Relaxed point defects in Sr4Bi2Se (I-42d)

Each is one defect in a periodic cell, named by the atoms that it adds and removes. Nearby atoms may have rearranged, and its site needn't be the most stable one. Unless it was free, the lattice is the bulk crystal's, which may come from another functional.

One Se vacancy (Bi20Se9Sr40), relaxed in r2SCAN:
69
Lattice="-9.9112 -9.9112 0 0 9.9112 10.0932 -14.8668 -4.9556 -15.1399" pbc="T T T"
Bi -18.527 -7.429 -13.878
Sr -15.568 -6.835 -12.012
Sr -14.164 -3.075 -12.011
Sr -20.516 -13.016 -10.652
Sr -19.128 -6.802 -10.656
Se -19.819 -9.909 -10.101
Sr -22.928 -9.22 -9.532
Bi -16.141 -7.439 -8.812
Bi -13.588 -2.479 -8.809
Sr -13.003 -5.659 -8.143
Sr -16.726 -4.262 -8.143
Se -19.813 -4.965 -7.567
Se -9.906 -4.952 -7.568
Sr -19.118 -8.069 -7.01
Sr -10.607 -1.86 -7.003
Bi -17.344 -1.284 -6.3
Bi -7.433 -1.278 -6.308
Bi -12.393 1.293 -6.315
Sr -15.56 -8.06 -5.597
Sr -14.168 -1.878 -5.596
Sr -15.581 1.776 -5.61
Se -14.86 -4.959 -5.013
Sr -21.593 -5.667 -4.488
Sr -11.756 -5.649 -4.482
Sr -17.942 -4.256 -4.478
Sr -8.049 -4.259 -4.485
Bi -18.543 -7.428 -3.789
Bi -21.11 -2.48 -3.779
Bi -11.189 -2.473 -3.785
Sr -11.793 -9.209 -3.126
Sr -17.979 -0.699 -3.073
Sr -8.071 -0.694 -3.093
Sr -11.787 0.702 -3.099
Se -14.874 -0.016 -2.514
Se -4.978 0.008 -2.526
Sr -15.566 -6.799 -1.961
Sr -14.17 -3.107 -1.956
Bi -12.382 -6.249 -1.262
Bi -17.345 -3.681 -1.255
Bi -7.435 -3.674 -1.261
Bi -12.387 3.68 -1.27
Sr -9.194 -6.728 -0.56
Sr -10.611 -3.076 -0.566
Sr -9.217 3.099 -0.565
Se -9.909 0.002 -0.027
Sr -6.83 -0.693 0.547
Sr -16.72 -0.7 0.567
Sr -13.005 0.693 0.553
Sr -3.177 0.716 0.565
Bi -13.586 -2.481 1.258
Bi -6.234 2.478 1.259
Sr -12.986 -5.651 1.955
Sr -6.797 -4.251 1.964
Sr -6.807 5.651 1.962
Se -9.897 -4.945 2.526
Sr -10.609 -1.86 3.097
Sr -9.214 1.863 3.095
Bi -7.431 -1.274 3.762
Bi -12.391 1.276 3.767
Bi -2.48 1.28 3.782
Sr -14.171 -1.865 4.474
Sr -5.651 1.869 4.481
Se -4.959 4.96 5.052
Sr -1.87 4.261 5.617
Bi -11.193 -2.478 6.313
Bi -8.633 2.483 6.314
Sr -8.03 -0.701 6.964
Sr -5.651 3.084 8.139
Sr -4.26 6.828 8.136
